Crystal record: AgInBr2 (P-3m1)

AgInBr2 was modelled from AgTlBr2 (P-3m1; itself a randomly generated crystal) by replacing Tl by In.

How was it computed?
We optimised the atoms and lattice with plane-wave PBE in Quantum ESPRESSO, keeping the symmetry. We then ran the hybrid HSE06@PBE (GPAW) on the result. For comparison we relaxed it with the machine-learned potential MACE-MPA-0 and r2SCAN (VASP).

Computing times, on virtual CPUs of a shared server
Method | k-points | One run
PBE (Quantum ESPRESSO) | 8×8×4 | 3.3 min on 1 CPU
r2SCAN (VASP) | 8×8×4 | not given
HSE06@PBE (GPAW) | 4×4×2 | not given
MACE-MPA-0 | n/a | under 1 s on 1 CPU
One run is the wall time to compute the 4-atom cell from scratch, at fixed geometry with those k-points, plus any analysis of its bands, orbitals and charges, which differs between methods.

A machine-learned potential finds that this structure, once disturbed, distorts and gains at least 18 meV per atom. The HSE06@PBE k-mesh misses a band edge, which was reached by a step of 0.14 eV along the PBE bands. The formation energy's elemental references include the Br2 molecule. In PBE, the valence edge lies off the points of symmetry and was only roughly located, which at times puts the hole mass 10% or more off.

Where are the atoms?
The crystal is trigonal, P-3m1 (No. 164), with a = 4.318 Å, c = 7.501 Å. Its sites are Br 2d (2/3, 1/3, 0.293); Ag 1b (0, 0, 1/2); In 1a (0, 0, 0).

What is known of its stability?
At 0 K, PBE finds no imaginary vibration at the zone centre.

What does the calculation predict?
Property | PBE | HSE06@PBE | MACE-MPA-0 | r2SCAN
Band gap (eV) | 1.37 | 2.23 | n/a | 1.82
Formation energy (eV/atom) | −0.551 | n/a | −0.608 | −0.657
Volume per atom (Å³) | 30.27 | n/a | 30.72 | 29.38
Bulk modulus (GPa) | 26 | n/a | 26 | n/a
Harmonic-mean electron mass (m_e) | 0.249 | n/a | n/a | n/a
Harmonic-mean hole mass (m_e) | 0.70 | n/a | n/a | 0.69

In PBE the gap is indirect; the valence edge is mainly Br p and In s; the conduction edge is mainly In p and Ag s.